Relaxed structures: Immm V3B4(001) on P-6m2 NbN(10-10)

1 cell of V3B4(001) on 1 of NbN(10-10), with [100] along [0001]; the film is strained by −2.4% and −3.2% in the plane and +1.1% along its normal. The learned potential PET-MAD placed the film on the substrate, for up to three pairs of terminations. DFT then relaxed up to 6 Å on each side of the interface, with the rest of the substrate held and the rest of the film rigid, and the same atoms of each slab alone.

The interface (8 B, 5 N, 5 Nb and 6 V atoms), relaxed in r2SCAN+rVV10:
24
Lattice="2.8728 0 0 0 2.9481 0 0 0 38.4" pbc="T T F"
Nb 2.872 2.946 7.098
N 1.434 1.471 7.94
Nb 2.872 1.473 9.624
N 1.434 2.947 10.485
Nb 0 0 12.189
N 1.436 1.474 13.04
Nb 0 1.474 14.741
N 1.437 0 15.591
Nb 0.001 0.001 17.298
N 1.437 1.475 18.116
V 0.002 1.475 19.71
B 1.438 0.001 20.527
B 0.002 0.001 21.388
V 1.438 1.475 22.292
B 0.002 0.001 23.146
B 1.438 0.001 24.095
V 0.002 1.475 24.78
V 1.439 0.001 26.422
B 0.002 1.475 27.113
B 1.438 1.474 28.053
V 0.002 0.001 28.888
B 1.438 1.474 29.792
B 0.003 1.47 30.765
V 1.438 2.947 31.316

The strained slab of Immm V3B4(001) alone (8 B and 6 V atoms), relaxed in r2SCAN+rVV10:
14
Lattice="2.8728 0 0 0 2.9481 0 0 0 25.6" pbc="T T F"
V 0.006 1.477 7.042
B 1.442 0.002 7.65
B 0.006 0.003 8.589
V 1.442 1.477 9.487
B 0.006 0.003 10.344
B 1.442 0.003 11.284
V 0.006 1.477 11.977
V 1.443 0.003 13.618
B 0.006 1.477 14.309
B 1.442 1.476 15.25
V 0.006 0.003 16.085
B 1.442 1.476 16.988
B 0.007 1.472 17.961
V 1.443 0.001 18.512
